Relaxed structures from a DFT study of La in place of Al at the 180° domain wall on (21-30) in wurtzite AlN

They can include metastable forms and reference structures, such as a clean host or a free molecule. Learned potentials proposed many of the starting structures, and made any amorphous part.

The defect with the wall at one place (Al107LaN108), relaxed in r2SCAN+rVV10:
216
Lattice="9.9454 0 0 0 8.2116 0 -0.0002 2.931 27.5021" pbc="T T T"
N 2.643 0.242 0.371
N 7.616 0.242 0.374
Al 4.556 0.251 0.377
Al 9.528 0.252 0.377
N 0.157 1.98 0.707
Al 2.071 1.97 0.711
N 5.129 1.98 0.71
Al 7.042 1.97 0.713
N 2.643 5.53 1.389
Al 4.561 5.529 1.398
N 7.614 5.53 1.392
Al 9.533 5.531 1.394
N 0.173 7.277 1.698
Al 2.058 7.272 1.693
N 5.145 7.277 1.702
Al 7.03 7.273 1.695
N 2.659 2.591 2.377
Al 4.547 2.588 2.375
N 7.63 2.592 2.378
Al 9.52 2.589 2.369
N 0.174 4.34 2.704
Al 2.064 4.346 2.706
N 5.146 4.34 2.715
Al 7.034 4.346 2.709
N 2.657 7.868 3.385
Al 4.551 7.869 3.393
N 7.628 7.868 3.387
Al 9.524 7.869 3.387
N 0.172 1.412 3.715
Al 2.068 1.411 3.724
N 5.144 1.413 3.727
Al 7.04 1.412 3.728
N 2.661 4.934 4.395
Al 4.555 4.932 4.405
N 7.631 4.934 4.4
Al 9.526 4.934 4.387
N 0.173 6.689 4.727
Al 2.072 6.691 4.733
N 5.146 6.69 4.738
Al 7.043 6.692 4.736
N 2.663 2 5.411
Al 4.559 1.999 5.417
N 7.634 2.001 5.415
Al 9.532 1.999 5.402
N 0.178 3.756 5.716
Al 2.075 3.758 5.74
Al 7.042 3.759 5.748
N 5.149 3.757 5.751
N 2.664 7.278 6.424
Al 4.56 7.278 6.43
N 7.636 7.28 6.427
Al 9.534 7.277 6.418
N 0.181 0.821 6.743
Al 2.077 0.824 6.759
N 5.152 0.825 6.769
Al 7.049 0.827 6.766
N 2.675 4.346 7.424
Al 4.568 4.345 7.443
N 7.634 4.35 7.436
Al 9.53 4.35 7.389
N 0.18 6.092 7.756
Al 2.078 6.098 7.769
N 5.151 6.106 7.781
Al 7.044 6.107 7.775
Al 9.546 1.41 8.429
N 2.668 1.411 8.451
Al 4.567 1.413 8.46
N 7.648 1.413 8.456
N 0.184 3.183 8.703
Al 2.079 3.174 8.768
N 5.167 3.169 8.795
Al 7.058 3.171 8.79
Al 9.531 6.663 9.447
N 2.671 6.683 9.463
Al 4.56 6.689 9.477
N 7.643 6.694 9.467
N 0.187 8.395 9.742
Al 2.076 8.435 9.794
N 5.166 8.444 9.812
Al 7.051 8.452 9.809
N 2.715 3.783 10.441
Al 9.553 3.772 10.385
Al 4.585 3.776 10.486
N 7.658 3.769 10.494
N 0.163 5.515 10.82
Al 2.091 5.506 10.802
N 5.145 5.519 10.81
Al 7.064 5.523 10.804
Al 9.556 9.047 11.381
N 0.319 2.501 11.481
N 2.694 9.012 11.455
Al 4.592 9.051 11.49
N 7.637 9.075 11.478
Al 2.191 2.551 11.734
N 5.162 2.588 11.833
Al 7.052 2.59 11.829
N 2.171 6.108 12.592
Al 5.236 6.148 12.582
Al 0.252 6.235 12.587
N 7.128 6.165 12.566
Al 2.739 7.852 12.931
N 4.649 7.863 12.948
Al 7.737 7.881 12.937
N 9.662 7.985 12.926
N 2.477 3.137 13.513
La 0.057 3.159 13.63
Al 5.174 3.179 13.623
N 7.217 3.191 13.652
Al 2.821 4.931 13.903
N 4.705 4.969 13.945
Al 7.627 5.051 13.971
N 9.469 5.327 14.008
Al 5.227 8.418 14.629
N 7.099 8.402 14.626
N 2.142 8.451 14.622
Al 0.237 8.376 14.705
Al 2.813 1.979 14.946
N 4.702 1.977 14.995
Al 7.606 1.935 15.072
N 9.442 1.742 15.288
N 2.148 5.491 15.608
Al 5.209 5.527 15.676
N 7.083 5.529 15.7
Al 0.244 5.562 15.697
Al 2.723 7.267 15.986
N 4.612 7.279 15.999
Al 7.717 7.273 16.02
N 9.608 7.257 16.092
N 2.139 2.563 16.637
Al 5.204 2.584 16.706
N 7.075 2.59 16.738
Al 0.231 2.519 16.776
Al 2.715 4.331 16.99
N 4.606 4.341 17.009
Al 7.696 4.339 17.018
N 9.604 4.311 16.997
Al 0.245 7.865 17.745
N 2.142 7.853 17.687
Al 5.211 7.863 17.691
N 7.109 7.87 17.701
Al 2.726 9.613 18.024
N 4.614 9.616 18.04
Al 7.706 9.619 18.064
N 9.6 9.602 18.139
Al 0.239 4.919 18.706
N 2.136 4.921 18.688
Al 5.216 4.927 18.701
N 7.116 4.929 18.711
Al 2.732 6.68 19.038
N 4.629 6.684 19.041
Al 7.702 6.687 19.05
N 9.599 6.67 19.067
N 2.148 10.207 19.722
Al 5.215 10.205 19.728
N 7.108 10.208 19.745
Al 0.254 10.207 19.78
Al 2.734 3.755 20.049
N 4.629 3.756 20.053
Al 7.704 3.754 20.063
N 9.602 3.755 20.068
Al 0.248 7.268 20.749
N 2.146 7.271 20.73
Al 5.221 7.273 20.733
N 7.117 7.275 20.739
Al 2.739 9.029 21.072
N 4.632 9.029 21.076
Al 7.708 9.031 21.085
N 9.605 9.022 21.106
N 2.148 4.342 21.741
Al 5.223 4.341 21.744
Al 0.251 4.344 21.754
N 7.119 4.344 21.751
Al 2.739 6.099 22.082
N 4.635 6.098 22.082
Al 7.71 6.1 22.088
N 9.607 6.096 22.095
Al 0.254 9.618 22.782
N 2.152 9.621 22.763
Al 5.225 9.619 22.765
N 7.121 9.622 22.772
Al 2.743 3.169 23.09
N 4.637 3.168 23.093
Al 7.715 3.168 23.096
N 9.611 3.167 23.1
Al 0.257 6.687 23.778
N 2.153 6.686 23.771
Al 5.229 6.687 23.77
N 7.125 6.687 23.776
Al 2.747 8.442 24.107
N 4.64 8.442 24.112
Al 7.718 8.442 24.112
N 9.613 8.441 24.123
Al 0.261 3.755 24.79
N 2.151 3.76 24.78
Al 5.233 3.754 24.786
N 7.123 3.76 24.784
Al 2.75 5.511 25.123
N 4.638 5.508 25.119
Al 7.722 5.511 25.126
N 9.611 5.507 25.123
Al 0.267 9.039 25.809
N 2.152 9.035 25.797
Al 5.239 9.039 25.804
N 7.122 9.035 25.8
Al 2.737 10.782 26.098
N 4.655 10.783 26.105
Al 7.708 10.782 26.101
N 9.627 10.782 26.107
Al 0.254 6.13 26.786
N 2.168 6.12 26.787
Al 5.226 6.129 26.785
N 7.139 6.119 26.79
Al 2.742 7.848 27.12
Al 7.712 7.848 27.122
N 4.654 7.857 27.125
N 9.625 7.856 27.125

The defect with the wall at one place (Al107LaN108), relaxed in r2SCAN+rVV10:
216
Lattice="9.9454 0 0 0 8.2116 0 -0.0002 2.931 27.5021" pbc="T T T"
N 2.644 0.243 0.372
N 7.616 0.243 0.373
Al 4.557 0.252 0.377
Al 9.529 0.252 0.377
N 0.158 1.98 0.707
Al 2.071 1.97 0.712
N 5.129 1.981 0.71
Al 7.043 1.97 0.713
N 2.643 5.531 1.389
Al 4.561 5.53 1.397
N 7.614 5.531 1.391
Al 9.533 5.532 1.394
N 0.173 7.277 1.698
Al 2.058 7.273 1.693
N 5.145 7.278 1.702
Al 7.03 7.273 1.694
N 2.658 2.592 2.377
Al 4.547 2.589 2.374
N 7.63 2.593 2.378
Al 9.519 2.59 2.369
N 0.174 4.341 2.703
Al 2.063 4.347 2.705
N 5.145 4.341 2.714
Al 7.034 4.347 2.708
N 2.656 7.869 3.386
Al 4.551 7.87 3.392
N 7.628 7.87 3.386
Al 9.523 7.87 3.387
N 0.171 1.413 3.716
Al 2.067 1.413 3.725
N 5.143 1.414 3.726
Al 7.039 1.413 3.727
N 2.66 4.936 4.395
Al 4.553 4.934 4.403
N 7.63 4.936 4.397
Al 9.525 4.935 4.386
N 0.172 6.69 4.729
Al 2.07 6.692 4.734
N 5.145 6.692 4.737
Al 7.042 6.694 4.734
N 2.662 2.001 5.412
Al 4.557 2.001 5.415
N 7.633 2.003 5.414
Al 9.53 2 5.402
N 0.177 3.758 5.714
Al 2.073 3.76 5.739
N 5.147 3.759 5.748
Al 7.04 3.76 5.744
N 2.662 7.28 6.426
Al 4.558 7.281 6.428
N 7.635 7.283 6.424
Al 9.533 7.279 6.419
N 0.179 0.823 6.745
Al 2.074 0.827 6.761
N 5.15 0.828 6.768
Al 7.047 0.829 6.765
N 2.673 4.349 7.422
Al 4.564 4.348 7.438
N 7.631 4.352 7.43
Al 9.526 4.351 7.385
N 0.178 6.091 7.757
Al 2.077 6.099 7.773
N 5.148 6.108 7.779
Al 7.043 6.109 7.771
Al 9.546 1.412 8.433
N 2.665 1.416 8.456
Al 4.565 1.417 8.46
N 7.646 1.418 8.456
N 0.182 3.189 8.699
Al 2.076 3.182 8.768
N 5.164 3.175 8.79
Al 7.055 3.175 8.784
Al 9.532 6.661 9.445
N 2.66 6.682 9.468
Al 4.555 6.697 9.467
N 7.637 6.692 9.46
N 0.18 8.395 9.744
Al 2.074 8.437 9.793
N 5.16 8.453 9.81
Al 7.053 8.453 9.802
N 2.706 3.793 10.44
Al 9.551 3.77 10.382
Al 4.58 3.776 10.478
N 7.653 3.774 10.484
Al 2.076 5.522 10.846
N 5.15 5.528 10.822
Al 7.032 5.53 10.809
N 0.167 5.521 10.863
Al 9.548 9.024 11.406
N 0.314 2.489 11.466
N 2.701 8.999 11.483
Al 4.569 9.044 11.507
N 7.651 9.062 11.504
Al 2.188 2.557 11.728
N 5.156 2.592 11.823
Al 7.051 2.596 11.816
N 2.665 6.126 12.522
Al 4.59 6.155 12.5
N 7.545 6.167 12.47
Al 9.46 6.256 12.502
Al 2.078 7.869 12.85
Al 7.024 7.897 12.846
N 0.157 7.966 12.846
N 5.119 7.894 12.858
N 2.458 3.138 13.513
La 0.044 3.169 13.61
Al 5.191 3.18 13.616
N 7.212 3.185 13.643
Al 2.823 4.906 13.945
N 4.741 4.959 13.958
Al 7.593 5.041 13.987
N 9.474 5.304 14.056
N 2.159 8.448 14.648
Al 0.227 8.368 14.72
Al 5.208 8.427 14.661
N 7.106 8.401 14.657
Al 2.808 1.971 14.94
N 4.694 1.984 14.988
Al 7.617 1.926 15.066
N 9.451 1.742 15.276
N 2.154 5.49 15.619
Al 5.215 5.525 15.678
N 7.082 5.533 15.71
Al 0.254 5.557 15.712
Al 2.727 7.266 15.987
N 4.609 7.272 16.002
Al 7.726 7.272 16.02
N 9.612 7.252 16.101
N 2.144 2.561 16.638
Al 5.208 2.585 16.703
N 7.08 2.588 16.731
Al 0.237 2.516 16.771
Al 2.721 4.325 17
N 4.611 4.34 17.013
Al 7.702 4.336 17.021
N 9.61 4.306 17.008
N 2.147 7.849 17.692
Al 5.217 7.861 17.694
N 7.113 7.866 17.704
Al 0.251 7.864 17.751
Al 2.73 9.61 18.024
N 4.62 9.614 18.038
Al 7.709 9.617 18.061
N 9.604 9.601 18.136
Al 0.243 4.915 18.713
N 2.14 4.919 18.693
Al 5.221 4.925 18.703
N 7.12 4.926 18.713
Al 2.737 6.678 19.041
N 4.633 6.681 19.043
Al 7.707 6.685 19.052
N 9.603 6.668 19.072
N 2.152 10.205 19.723
Al 5.218 10.204 19.727
N 7.112 10.206 19.744
Al 0.257 10.205 19.779
Al 2.738 3.752 20.053
N 4.633 3.753 20.055
Al 7.708 3.752 20.065
N 9.605 3.752 20.073
N 2.15 7.27 20.733
Al 5.225 7.271 20.734
N 7.121 7.273 20.741
Al 0.252 7.266 20.752
Al 2.742 9.028 21.073
N 4.635 9.027 21.076
Al 7.711 9.029 21.085
N 9.608 9.021 21.106
N 2.151 4.341 21.744
Al 5.227 4.34 21.746
Al 0.254 4.342 21.757
N 7.122 4.342 21.752
Al 2.743 6.097 22.084
N 4.638 6.096 22.084
Al 7.713 6.098 22.089
N 9.61 6.095 22.098
Al 0.257 9.616 22.782
N 2.155 9.619 22.764
Al 5.228 9.618 22.765
N 7.124 9.62 22.772
Al 2.745 3.167 23.092
N 4.64 3.166 23.095
Al 7.717 3.167 23.097
N 9.613 3.166 23.102
Al 0.259 6.686 23.779
N 2.156 6.685 23.773
Al 5.231 6.686 23.771
N 7.127 6.686 23.777
Al 2.749 8.441 24.107
N 4.643 8.441 24.112
Al 7.72 8.441 24.112
N 9.615 8.44 24.123
Al 0.263 3.754 24.792
N 2.153 3.759 24.781
Al 5.235 3.753 24.787
N 7.125 3.76 24.785
Al 2.752 5.51 25.124
N 4.64 5.507 25.119
Al 7.724 5.51 25.127
N 9.613 5.506 25.124
Al 0.269 9.039 25.81
N 2.153 9.034 25.797
Al 5.24 9.039 25.804
N 7.124 9.035 25.8
Al 2.738 10.782 26.099
N 4.656 10.782 26.106
Al 7.71 10.781 26.101
N 9.629 10.782 26.108
Al 0.255 6.13 26.787
N 2.169 6.119 26.788
Al 5.227 6.129 26.785
N 7.14 6.119 26.79
Al 2.743 7.848 27.12
Al 7.713 7.848 27.121
N 4.655 7.857 27.125
N 9.626 7.856 27.125

The defect with the wall at one place (Al107LaN108), relaxed in r2SCAN+rVV10:
216
Lattice="9.9454 0 0 0 8.2116 0 -0.0002 2.931 27.5021" pbc="T T T"
N 2.649 0.242 0.374
N 7.621 0.242 0.376
Al 4.562 0.251 0.38
Al 9.534 0.252 0.378
N 0.162 1.98 0.708
Al 2.076 1.97 0.713
N 5.134 1.981 0.712
Al 7.047 1.97 0.715
N 2.648 5.531 1.391
Al 4.566 5.53 1.399
N 7.618 5.53 1.393
Al 9.537 5.531 1.394
N 0.178 7.277 1.7
Al 2.062 7.273 1.694
N 5.15 7.277 1.705
Al 7.034 7.273 1.697
N 2.662 2.593 2.379
Al 4.551 2.589 2.376
N 7.634 2.592 2.381
Al 9.523 2.589 2.369
N 0.178 4.341 2.704
Al 2.067 4.348 2.706
N 5.149 4.341 2.716
Al 7.038 4.347 2.711
N 2.66 7.869 3.387
Al 4.554 7.87 3.395
N 7.631 7.868 3.391
Al 9.526 7.87 3.388
N 0.174 1.412 3.716
Al 2.07 1.413 3.725
N 5.146 1.414 3.728
Al 7.042 1.413 3.729
N 2.663 4.936 4.396
Al 4.557 4.934 4.404
N 7.632 4.934 4.403
Al 9.527 4.935 4.385
N 0.175 6.69 4.729
Al 2.073 6.693 4.734
N 5.148 6.692 4.741
Al 7.045 6.693 4.74
N 2.664 2.003 5.412
Al 4.559 2.001 5.416
N 7.635 2.001 5.418
Al 9.532 2 5.401
N 0.179 3.758 5.713
Al 2.075 3.762 5.739
N 5.15 3.758 5.749
Al 7.043 3.759 5.75
N 2.665 7.283 6.425
Al 4.56 7.281 6.431
N 7.636 7.279 6.434
Al 9.534 7.279 6.419
N 0.181 0.822 6.741
Al 2.076 0.829 6.761
N 5.151 0.828 6.769
Al 7.048 0.827 6.769
Al 4.566 4.348 7.437
N 7.632 4.348 7.442
N 2.674 4.352 7.422
Al 9.526 4.353 7.382
N 0.18 6.091 7.757
Al 2.079 6.104 7.771
N 5.152 6.106 7.783
Al 7.045 6.104 7.784
Al 9.544 1.409 8.426
N 2.664 1.423 8.456
Al 4.564 1.418 8.459
N 7.645 1.411 8.461
N 0.178 3.187 8.691
Al 2.073 3.187 8.768
N 5.166 3.176 8.788
Al 7.057 3.169 8.8
Al 9.533 6.66 9.446
N 2.669 6.694 9.462
Al 4.567 6.694 9.474
N 7.639 6.68 9.484
N 0.178 8.394 9.736
Al 2.072 8.447 9.794
Al 7.05 8.447 9.808
N 5.16 8.452 9.805
N 2.704 3.81 10.435
Al 9.548 3.764 10.368
N 7.641 3.742 10.519
Al 4.575 3.788 10.464
N 0.169 5.518 10.85
Al 2.078 5.537 10.825
N 5.171 5.532 10.839
Al 7.062 5.512 10.847
N 0.341 2.482 11.44
Al 9.534 9.029 11.39
N 2.698 9.015 11.487
Al 4.565 9.021 11.5
N 7.632 9.045 11.512
Al 2.173 2.576 11.729
N 5.08 2.59 11.825
Al 6.964 2.568 11.869
Al 4.554 6.147 12.519
N 2.689 6.166 12.496
Al 9.531 6.234 12.535
N 7.636 6.083 12.566
Al 2.061 7.898 12.841
N 5.146 7.878 12.848
N 0.135 7.991 12.83
Al 7.058 7.857 12.865
N 2.562 3.207 13.519
Al 4.586 3.193 13.544
La 9.72 3.208 13.506
N 7.308 3.116 13.628
Al 6.945 4.917 13.901
N 5.027 4.973 13.898
Al 2.197 5.054 13.908
N 0.323 5.342 13.942
Al 5.209 8.45 14.644
Al 0.222 8.371 14.706
N 2.145 8.439 14.65
N 7.108 8.393 14.663
Al 2.724 1.97 14.99
N 4.619 1.98 14.987
Al 7.616 1.911 15.063
N 9.495 1.77 15.246
N 2.256 5.531 15.733
Al 5.172 5.533 15.701
N 7.097 5.503 15.678
Al 0.335 5.576 15.752
Al 7.714 7.239 16.005
Al 2.762 7.296 16.014
N 4.636 7.297 16.002
N 9.596 7.243 16.078
N 2.139 2.575 16.675
Al 5.209 2.577 16.68
N 7.085 2.574 16.721
Al 0.241 2.53 16.76
Al 2.758 4.324 17.039
N 4.638 4.327 17.028
Al 7.708 4.329 16.998
N 9.617 4.319 16.994
Al 0.246 7.869 17.736
N 2.146 7.867 17.704
Al 5.233 7.866 17.699
N 7.124 7.854 17.699
Al 2.737 9.617 18.044
N 4.628 9.617 18.038
Al 7.711 9.609 18.056
N 9.604 9.607 18.124
Al 0.252 4.915 18.714
N 2.148 4.919 18.718
Al 5.241 4.921 18.712
N 7.137 4.92 18.704
Al 2.741 6.681 19.045
N 4.641 6.68 19.04
Al 7.717 6.679 19.048
N 9.614 6.67 19.064
N 2.158 10.208 19.737
Al 5.227 10.204 19.727
N 7.119 10.202 19.74
Al 0.262 10.203 19.774
Al 7.716 3.748 20.061
Al 2.747 3.754 20.068
N 4.643 3.753 20.061
N 9.613 3.751 20.071
Al 0.26 7.267 20.748
N 2.158 7.271 20.738
Al 5.232 7.27 20.733
N 7.128 7.269 20.738
Al 2.749 9.028 21.08
N 4.643 9.027 21.076
Al 7.718 9.027 21.083
N 9.615 9.021 21.103
Al 0.261 4.341 21.757
N 2.157 4.341 21.755
Al 5.235 4.338 21.75
N 7.13 4.34 21.75
Al 2.749 6.098 22.088
N 4.645 6.096 22.085
Al 7.721 6.096 22.088
N 9.617 6.095 22.095
Al 0.263 9.616 22.781
N 2.161 9.619 22.769
Al 5.235 9.617 22.766
N 7.131 9.618 22.771
Al 2.752 3.166 23.098
N 4.647 3.165 23.098
Al 7.724 3.165 23.097
N 9.619 3.165 23.102
Al 0.265 6.686 23.778
N 2.162 6.685 23.776
Al 5.238 6.686 23.772
N 7.134 6.684 23.776
Al 2.755 8.44 24.111
N 4.649 8.441 24.114
Al 7.726 8.44 24.112
N 9.621 8.439 24.123
Al 0.269 3.753 24.793
N 2.159 3.759 24.786
Al 5.242 3.752 24.79
N 7.131 3.758 24.785
Al 2.758 5.51 25.127
N 4.646 5.506 25.121
Al 7.73 5.509 25.127
N 9.619 5.506 25.124
Al 0.274 9.038 25.81
N 2.159 9.034 25.8
Al 5.246 9.038 25.806
N 7.13 9.033 25.801
Al 2.744 10.781 26.102
N 4.662 10.781 26.109
Al 7.715 10.78 26.102
N 9.634 10.781 26.11
Al 0.26 6.129 26.787
N 2.174 6.119 26.79
Al 5.233 6.128 26.787
N 7.146 6.118 26.791
Al 2.748 7.848 27.122
Al 7.718 7.847 27.122
N 4.661 7.857 27.127
N 9.63 7.856 27.126

The defect with the wall at one place (Al107LaN108), relaxed in r2SCAN+rVV10:
216
Lattice="9.9454 0 0 0 8.2116 0 -0.0002 2.931 27.5021" pbc="T T T"
N 2.649 0.243 0.375
N 7.62 0.242 0.373
Al 4.562 0.254 0.381
Al 9.534 0.253 0.377
N 0.161 1.982 0.708
Al 2.075 1.97 0.715
N 5.134 1.983 0.712
Al 7.047 1.97 0.714
N 2.645 5.53 1.393
Al 4.563 5.532 1.402
N 7.615 5.529 1.391
Al 9.534 5.532 1.396
N 0.174 7.278 1.7
Al 2.059 7.273 1.695
N 5.147 7.279 1.706
Al 7.031 7.273 1.695
N 2.657 2.592 2.381
Al 4.545 2.59 2.377
N 7.629 2.592 2.381
Al 9.518 2.59 2.371
N 0.171 4.341 2.708
Al 2.061 4.347 2.709
N 5.143 4.341 2.718
Al 7.032 4.347 2.71
N 2.651 7.869 3.389
Al 4.546 7.87 3.395
N 7.623 7.869 3.389
Al 9.519 7.87 3.389
N 0.165 1.413 3.719
Al 2.061 1.413 3.728
N 5.137 1.414 3.729
Al 7.033 1.413 3.729
N 2.652 4.935 4.4
Al 4.546 4.933 4.406
N 7.622 4.934 4.402
Al 9.517 4.934 4.391
N 0.163 6.69 4.731
Al 2.062 6.692 4.736
N 5.136 6.692 4.741
Al 7.034 6.693 4.738
N 2.65 2.001 5.416
Al 4.546 2 5.418
N 7.622 2.001 5.417
Al 9.519 2 5.405
N 0.164 3.757 5.723
Al 2.06 3.76 5.745
Al 7.029 3.759 5.749
N 5.135 3.758 5.751
N 2.648 7.281 6.427
Al 4.544 7.28 6.431
N 7.62 7.28 6.431
Al 9.518 7.279 6.42
N 0.163 0.823 6.748
Al 2.059 0.827 6.765
N 5.133 0.827 6.771
Al 7.03 0.827 6.767
N 2.652 4.348 7.43
Al 4.545 4.346 7.438
N 7.615 4.349 7.438
Al 9.51 4.35 7.396
N 0.161 6.094 7.76
Al 2.06 6.102 7.773
N 5.133 6.104 7.782
Al 7.026 6.105 7.78
Al 9.521 1.411 8.434
N 2.644 1.418 8.46
Al 4.542 1.415 8.462
N 7.621 1.413 8.458
N 0.155 3.183 8.716
Al 2.049 3.18 8.78
N 5.138 3.175 8.791
Al 7.032 3.172 8.791
Al 9.511 6.669 9.446
N 2.647 6.69 9.462
Al 4.543 6.69 9.472
N 7.617 6.685 9.476
N 0.156 8.406 9.752
Al 2.052 8.444 9.803
N 5.137 8.447 9.809
Al 7.03 8.448 9.808
Al 9.524 3.76 10.4
N 2.658 3.794 10.454
Al 4.529 3.782 10.467
N 7.612 3.75 10.502
N 0.142 5.523 10.836
Al 2.048 5.53 10.822
N 5.143 5.527 10.837
Al 7.036 5.518 10.835
Al 9.521 9.033 11.412
N 0.283 2.508 11.533
N 2.659 9.004 11.497
Al 4.53 9.015 11.499
N 7.611 9.054 11.506
Al 2.122 2.571 11.779
N 5.024 2.581 11.819
Al 6.904 2.574 11.812
N 2.659 6.144 12.49
Al 4.524 6.139 12.513
N 7.617 6.097 12.547
Al 9.524 6.199 12.526
Al 2.039 7.878 12.87
N 5.161 7.877 12.873
Al 7.048 7.877 12.881
N 0.139 7.963 12.853
N 2.573 3.166 13.565
Al 4.531 3.177 13.568
N 7.194 3.163 13.553
La 9.522 3.161 13.61
Al 2.172 5.009 13.897
N 4.976 4.98 13.905
Al 6.882 4.956 13.856
N 0.299 5.273 13.924
N 2.666 8.397 14.55
Al 4.549 8.436 14.555
Al 9.556 8.381 14.626
N 7.615 8.47 14.572
Al 6.886 1.943 14.916
Al 2.179 1.927 14.985
N 4.987 1.978 14.96
N 0.324 1.735 15.182
N 7.103 5.5 15.641
N 2.253 5.518 15.724
Al 5.184 5.535 15.7
Al 0.343 5.579 15.728
Al 7.69 7.228 16.017
Al 2.776 7.258 16.04
N 4.685 7.282 16.032
N 9.588 7.224 16.084
Al 5.183 2.589 16.736
N 7.116 2.571 16.674
Al 0.355 2.544 16.807
N 2.273 2.601 16.757
Al 2.8 4.346 17.05
N 4.671 4.35 17.041
Al 7.733 4.317 16.964
N 9.644 4.306 16.974
Al 0.271 7.877 17.706
N 2.168 7.873 17.702
Al 5.262 7.865 17.705
N 7.143 7.861 17.694
Al 7.733 9.623 18.018
Al 2.788 9.612 18.072
N 4.668 9.605 18.069
N 9.622 9.613 18.101
Al 0.272 4.925 18.702
N 2.168 4.934 18.723
Al 5.272 4.934 18.72
N 7.169 4.923 18.682
Al 7.746 6.684 19.039
Al 2.762 6.688 19.054
N 4.662 6.686 19.05
N 9.639 6.682 19.052
Al 5.261 10.208 19.744
N 7.151 10.207 19.722
Al 0.279 10.203 19.765
N 2.176 10.207 19.75
Al 7.742 3.753 20.048
Al 2.765 3.757 20.067
N 4.666 3.756 20.06
N 9.637 3.755 20.059
Al 0.279 7.271 20.741
N 2.176 7.278 20.743
Al 5.252 7.275 20.739
N 7.149 7.272 20.73
Al 2.768 9.032 21.09
N 4.664 9.03 21.085
Al 7.737 9.031 21.073
N 9.632 9.024 21.096
N 7.149 4.343 21.74
Al 0.279 4.344 21.75
N 2.175 4.345 21.754
Al 5.252 4.343 21.751
Al 2.765 6.101 22.089
N 4.662 6.099 22.087
Al 7.737 6.1 22.082
N 9.633 6.098 22.089
Al 0.276 9.619 22.777
N 2.174 9.623 22.775
Al 5.251 9.62 22.772
N 7.147 9.621 22.764
Al 2.765 3.17 23.099
N 4.661 3.169 23.099
Al 7.738 3.169 23.091
N 9.633 3.168 23.097
Al 0.277 6.688 23.775
N 2.173 6.688 23.777
Al 5.25 6.688 23.774
N 7.146 6.686 23.772
Al 2.765 8.442 24.114
N 4.66 8.443 24.117
Al 7.737 8.442 24.108
N 9.631 8.442 24.119
Al 0.277 3.755 24.79
N 2.167 3.761 24.786
Al 5.251 3.755 24.791
N 7.14 3.76 24.78
Al 2.765 5.512 25.128
N 4.654 5.509 25.122
Al 7.738 5.512 25.125
N 9.626 5.509 25.121
Al 0.279 9.04 25.809
N 2.164 9.035 25.802
Al 5.252 9.04 25.809
N 7.136 9.035 25.797
Al 2.749 10.783 26.103
N 4.668 10.785 26.11
Al 7.72 10.782 26.099
N 9.639 10.784 26.108
Al 0.263 6.131 26.786
N 2.177 6.12 26.791
Al 5.236 6.131 26.788
N 7.149 6.118 26.789
Al 2.75 7.848 27.124
Al 7.72 7.848 27.121
N 4.663 7.859 27.129
N 9.633 7.858 27.126
